Relaxed point defects in MgBeSn2As4 (I-4)

Each is one defect in a periodic cell, named by the atoms that it adds and removes. Nearby atoms may have rearranged, and its site needn't be the most stable one. Unless it was free, the lattice is the bulk crystal's, which may come from another functional.

Zr in place of one Sn atom (As24Be6Mg6Sn11Zr), loosely relaxed in r2SCAN+rVV10:
48
Lattice="2.8934 -8.6802 -5.8646 2.8934 8.6802 -5.8646 8.6802 -2.8934 5.8646" pbc="T T T"
Be 5.763 -2.884 -8.806
Be 5.779 2.887 -8.786
As 7.117 -1.643 -7.45
As 4.446 -4.146 -7.443
As 4.48 1.591 -7.413
Sn 5.746 -5.768 -5.862
Mg 8.723 -2.946 -5.909
Sn 5.79 -0.053 -5.87
Sn 11.561 0.004 -5.865
Mg 2.943 2.912 -5.818
Mg 8.662 2.863 -5.831
As 4.163 -7.104 -4.28
As 7.396 -4.475 -4.307
As 13.182 -4.465 -4.285
As 9.964 -1.35 -4.31
As 4.166 -1.348 -4.286
As 7.381 1.243 -4.269
As 4.241 4.531 -4.266
Zr 5.803 2.879 -2.951
Sn 5.79 -8.675 -2.931
Be 8.675 -5.786 -2.944
Sn 5.796 -2.906 -2.93
Sn 11.573 -2.896 -2.926
Be 2.867 -0.04 -2.944
Be 8.722 -0.036 -2.938
Sn 11.561 2.878 -2.925
As 10.004 -10.265 -1.566
As 7.356 -7.056 -1.564
As 4.212 -4.51 -1.56
As 9.977 -4.495 -1.574
As 1.556 -1.287 -1.582
As 7.357 -1.275 -1.575
As 10.021 1.24 -1.557
As 4.146 1.345 -1.622
As 7.425 4.451 -1.619
Mg 5.749 0.05 -0.061
Mg 11.537 -5.793 0.001
Sn 2.921 -2.855 -0.019
Sn 8.666 -2.888 -0.004
Sn 8.704 2.867 0.007
As 10.277 -7.379 1.587
As 7.07 -4.209 1.578
As 10.284 -1.579 1.567
As 4.531 -1.536 1.563
As 7.058 1.577 1.561
Be 5.812 -2.852 2.929
Sn 8.678 0.008 2.925
Mg 8.677 -2.891 5.862

Zr in place of one Sn atom (As24Be6Mg6Sn11Zr, charge -2), loosely relaxed in r2SCAN+rVV10:
48
Lattice="2.8934 -8.6802 -5.8646 2.8934 8.6802 -5.8646 8.6802 -2.8934 5.8646" pbc="T T T"
Be 5.815 -2.96 -8.858
Sn 8.653 -0.024 -8.818
As 7.006 -1.642 -7.468
As 4.583 1.617 -7.466
As 4.485 -4.151 -7.449
Sn 5.779 -5.775 -5.865
Mg 2.947 -2.787 -5.881
Mg 8.625 -2.828 -5.878
Zr 5.835 0.02 -5.861
Mg 2.98 2.794 -5.854
Sn 5.784 5.747 -5.864
Mg 14.434 -2.898 -5.849
Mg 8.638 2.814 -5.833
As 4.135 -7.059 -4.322
As 13.204 -4.525 -4.289
As 7.399 -4.449 -4.299
As 4.209 -1.222 -4.253
As 9.92 -1.236 -4.342
As 4.182 4.421 -4.301
As 7.435 1.24 -4.196
Be 8.67 -5.779 -2.967
Be 2.845 -5.736 -3.008
Sn 11.563 -2.857 -2.952
Sn 5.762 -2.892 -2.877
Be 2.85 -0.039 -2.891
Be 8.773 0.026 -2.878
Sn 5.824 2.889 -2.888
Sn 11.577 2.88 -2.932
Be 8.662 5.772 -2.939
As 9.961 -10.3 -1.573
As 7.363 -7.023 -1.605
As 4.155 -4.594 -1.552
As 9.957 -4.526 -1.581
As 7.43 -1.267 -1.559
As 1.563 -1.283 -1.529
As 10.063 1.236 -1.501
As 4.163 1.261 -1.55
As 7.383 4.562 -1.513
Sn 8.666 -8.634 -0.032
Sn 8.654 -2.931 0.015
Mg 5.79 -0.02 -0.026
Sn 8.706 2.889 -0.003
As 10.324 -7.31 1.5
As 4.533 -1.623 1.54
As 7.013 -4.231 1.584
As 10.282 -1.617 1.588
As 7.06 1.578 1.556
Sn 8.677 0.001 2.942

Zr in place of one Sn atom (As24Be6Mg6Sn11Zr, charge -1, atomic moments summing to 0.6 μB), loosely relaxed in r2SCAN+rVV10:
48
Lattice="2.8934 -8.6802 -5.8646 2.8934 8.6802 -5.8646 8.6802 -2.8934 5.8646" pbc="T T T"
Be 5.817 -2.958 -8.849
Sn 8.662 -0.024 -8.812
As 7.038 -1.63 -7.479
As 4.54 1.591 -7.492
As 4.477 -4.167 -7.444
Sn 5.784 -5.777 -5.86
Mg 2.947 -2.8 -5.872
Mg 8.632 -2.844 -5.874
Zr 5.808 0.004 -5.862
Mg 2.958 2.783 -5.861
Sn 5.775 5.753 -5.856
Mg 14.429 -2.891 -5.835
Mg 8.626 2.82 -5.826
As 4.162 -7.075 -4.302
As 7.398 -4.455 -4.287
As 13.176 -4.513 -4.281
As 9.946 -1.274 -4.316
As 4.182 4.4 -4.305
As 4.204 -1.248 -4.227
As 7.396 1.247 -4.195
Be 2.853 -5.736 -2.998
Be 8.67 -5.788 -2.947
Sn 5.768 -2.904 -2.895
Sn 11.559 -2.874 -2.95
Be 2.839 -0.05 -2.881
Be 8.749 0.01 -2.876
Sn 5.809 2.878 -2.891
Sn 11.567 2.875 -2.918
Be 8.661 5.77 -2.93
As 9.971 -10.291 -1.569
As 7.344 -7.049 -1.588
As 4.175 -4.554 -1.558
As 9.976 -4.511 -1.579
As 7.397 -1.294 -1.556
As 4.171 1.27 -1.555
As 1.539 -1.296 -1.521
As 10.052 1.242 -1.505
As 7.36 4.525 -1.527
Sn 8.672 -8.645 -0.017
Sn 8.651 -2.932 0.02
Mg 5.783 -0.02 -0.016
Sn 8.687 2.876 0.001
As 10.307 -7.301 1.516
As 7.028 -4.244 1.593
As 4.51 -1.607 1.557
As 10.27 -1.62 1.597
As 7.06 1.565 1.571
Sn 8.677 -0.006 2.942

Zr in place of one Sn atom (As24Be6Mg6Sn11Zr, charge +2), loosely relaxed in r2SCAN+rVV10:
48
Lattice="2.8934 -8.6802 -5.8646 2.8934 8.6802 -5.8646 8.6802 -2.8934 5.8646" pbc="T T T"
Be 5.827 -2.966 -8.896
Sn 8.758 -0.149 -8.76
Be 5.725 2.885 -8.735
As 4.56 -4.286 -7.465
As 7.095 -1.764 -7.456
As 4.582 1.453 -7.379
Mg 3.043 -2.795 -5.904
Mg 2.962 2.789 -5.92
Sn 5.475 -6.142 -5.734
Mg 8.766 -2.756 -5.719
Sn 6.259 0.201 -5.743
Mg 8.361 2.648 -5.667
As 7.347 -4.678 -4.513
As 13.22 -4.626 -4.411
As 4.408 -1.196 -4.393
As 4.459 4.396 -4.43
As 10.267 -1.372 -4.292
As 3.992 -7.335 -4.055
As 6.384 3.098 -3.478
Sn 5.813 -2.977 -3.079
Be 8.646 -5.9 -3.006
Be 2.928 -0.095 -3.042
Sn 11.738 -3.057 -2.882
Be 9.101 -0.386 -2.701
As 9.998 -4.622 -1.654
As 7.402 -1.393 -1.684
As 1.583 -1.271 -1.681
Zr 4.595 3.88 -1.699
As 7.369 4.605 -1.707
As 10.066 -10.261 -1.624
As 4.263 -4.554 -1.605
As 4.054 1.313 -1.636
As 10.053 1.28 -1.615
As 7.26 -7.065 -1.497
Sn 3.027 -2.779 -0.161
Mg 5.803 0.032 -0.218
Sn 8.817 -8.6 -0.067
Sn 8.661 -3.027 -0.067
Sn 8.607 2.83 -0.091
Mg 11.573 5.715 -0.064
As 10.436 -7.331 1.525
As 7.021 -4.33 1.523
As 10.31 -1.685 1.459
As 4.614 -1.528 1.468
As 7.058 1.475 1.506
Sn 8.74 -5.817 2.843
Be 5.888 -2.822 2.838
Sn 8.753 -0.072 2.806

Zr in place of one Sn atom (As24Be6Mg6Sn11Zr, charge +4), loosely relaxed in r2SCAN+rVV10:
48
Lattice="2.8934 -8.6802 -5.8646 2.8934 8.6802 -5.8646 8.6802 -2.8934 5.8646" pbc="T T T"
Be 5.86 -2.976 -8.911
As 4.596 -4.301 -7.472
As 7.22 -1.782 -7.488
As 4.484 1.567 -7.47
Sn 5.631 -0.271 -6.101
Mg 2.99 -2.878 -5.959
Mg 2.943 2.878 -5.866
Sn 5.474 -6.158 -5.74
Mg 8.823 -2.859 -5.715
Mg 8.545 2.947 -5.672
As 7.37 -4.733 -4.528
As 13.226 -4.638 -4.404
As 4.529 4.419 -4.429
As 10.214 -1.332 -4.334
As 4.297 -1.332 -4.24
As 3.995 -7.339 -4.06
As 6.399 3.016 -3.527
Be 8.658 -5.904 -2.98
Sn 5.914 -3.053 -3.049
Sn 11.671 -3.058 -2.977
Be 2.837 -0.053 -2.997
Sn 5.91 -8.735 -2.912
Be 2.914 -5.769 -2.899
Be 9.112 -0.384 -2.687
As 7.375 4.536 -1.769
As 9.996 -4.588 -1.651
As 7.407 -1.376 -1.685
Zr 4.606 3.79 -1.728
As 10.072 -10.237 -1.587
As 4.268 -4.515 -1.595
As 1.565 -1.259 -1.633
As 4.062 1.256 -1.62
As 10.05 1.286 -1.619
As 7.277 -7.031 -1.45
Mg 5.833 0.033 -0.189
Sn 8.834 -8.582 -0.051
Sn 8.708 -2.965 -0.054
Sn 3.067 -2.716 -0.143
Sn 8.606 2.811 -0.086
Mg 11.546 5.718 -0.043
As 10.342 -1.634 1.471
As 4.641 -1.496 1.515
As 7.066 1.482 1.533
As 10.427 -7.321 1.57
As 7.124 -4.206 1.606
Sn 8.749 -0.069 2.817
Sn 8.752 -5.801 2.888
Be 5.894 -2.784 2.89

Zr in place of one Sn atom (As24Be6Mg6Sn11Zr, charge +1, atomic moments summing to 0.6 μB), loosely relaxed in r2SCAN+rVV10:
48
Lattice="2.8934 -8.6802 -5.8646 2.8934 8.6802 -5.8646 8.6802 -2.8934 5.8646" pbc="T T T"
Be 5.809 -2.919 -8.885
Sn 8.761 -0.161 -8.754
Be 5.743 2.872 -8.746
As 4.588 -4.307 -7.457
As 7.132 -1.785 -7.432
As 4.585 1.471 -7.371
Mg 3.063 -2.818 -5.913
Sn 5.57 -6.147 -5.759
Mg 8.832 -2.829 -5.742
Sn 6.263 0.193 -5.738
Mg 8.341 2.665 -5.657
As 7.383 -4.666 -4.494
As 4.195 4.459 -4.501
As 13.208 -4.577 -4.356
As 4.411 -1.209 -4.397
As 10.213 -1.337 -4.286
As 4.044 -7.317 -4.083
As 6.406 3.237 -3.589
Sn 5.823 -2.991 -3.084
Be 8.652 -5.904 -2.992
Be 2.943 -0.083 -3.036
Sn 11.709 -3.007 -2.878
Be 9.051 -0.351 -2.7
Zr 4.658 3.888 -1.861
As 7.393 -1.407 -1.665
As 1.606 -1.271 -1.676
As 4.126 1.294 -1.655
As 7.427 4.555 -1.666
As 10.071 -10.274 -1.606
As 4.262 -4.551 -1.611
As 10.013 -4.621 -1.646
As 9.991 1.313 -1.641
As 7.255 -7.068 -1.487
Mg 5.791 -0.004 -0.184
Sn 8.808 -8.607 -0.058
Sn 8.667 -3.039 -0.06
Sn 2.97 -2.844 -0.12
Mg 11.558 -0.111 -0.122
Mg 11.591 5.708 -0.051
Sn 8.618 2.849 -0.023
As 10.433 -7.334 1.53
As 7.03 -4.333 1.522
As 10.307 -1.69 1.462
As 4.594 -1.582 1.487
As 7.058 1.454 1.529
Sn 8.761 -0.076 2.83
Sn 8.744 -5.809 2.859
Be 5.891 -2.855 2.866

Zr in place of one Sn atom (As24Be6Mg6Sn11Zr, charge +3, atomic moments summing to 0.5 μB), loosely relaxed in r2SCAN+rVV10:
48
Lattice="2.8934 -8.6802 -5.8646 2.8934 8.6802 -5.8646 8.6802 -2.8934 5.8646" pbc="T T T"
Be 5.83 -2.977 -8.906
Sn 8.782 -0.13 -8.78
Be 5.765 2.91 -8.761
As 4.58 -4.291 -7.467
As 7.15 -1.776 -7.475
As 4.539 1.526 -7.43
Mg 3.036 -2.809 -5.944
Sn 6.051 0.062 -5.859
Mg 2.946 2.832 -5.901
Sn 5.481 -6.143 -5.731
Mg 8.799 -2.797 -5.725
Mg 8.422 2.763 -5.671
As 7.363 -4.694 -4.522
As 13.231 -4.63 -4.413
As 4.496 4.41 -4.435
As 10.26 -1.359 -4.311
As 4.37 -1.242 -4.328
As 4 -7.341 -4.059
As 6.391 3.057 -3.515
Sn 5.864 -3.001 -3.066
Be 8.645 -5.899 -2.989
Be 2.891 -0.08 -3.023
Sn 11.732 -3.056 -2.917
Be 9.116 -0.385 -2.699
As 10.006 -4.596 -1.661
As 7.412 -1.377 -1.687
As 1.576 -1.273 -1.668
Zr 4.603 3.835 -1.717
As 7.377 4.564 -1.746
As 10.075 -10.26 -1.616
As 4.273 -4.535 -1.614
As 4.054 1.286 -1.627
As 10.053 1.287 -1.622
As 7.265 -7.07 -1.483
Sn 3.049 -2.757 -0.167
Mg 5.821 0.037 -0.209
Sn 8.833 -8.598 -0.067
Sn 8.684 -2.998 -0.068
Sn 8.609 2.821 -0.085
Mg 11.573 5.714 -0.06
As 10.446 -7.317 1.525
As 7.07 -4.287 1.543
As 10.325 -1.666 1.462
As 4.634 -1.524 1.475
As 7.063 1.481 1.524
Be 5.895 -2.816 2.849
Sn 8.754 -0.073 2.805
Sn 8.751 -5.816 2.851
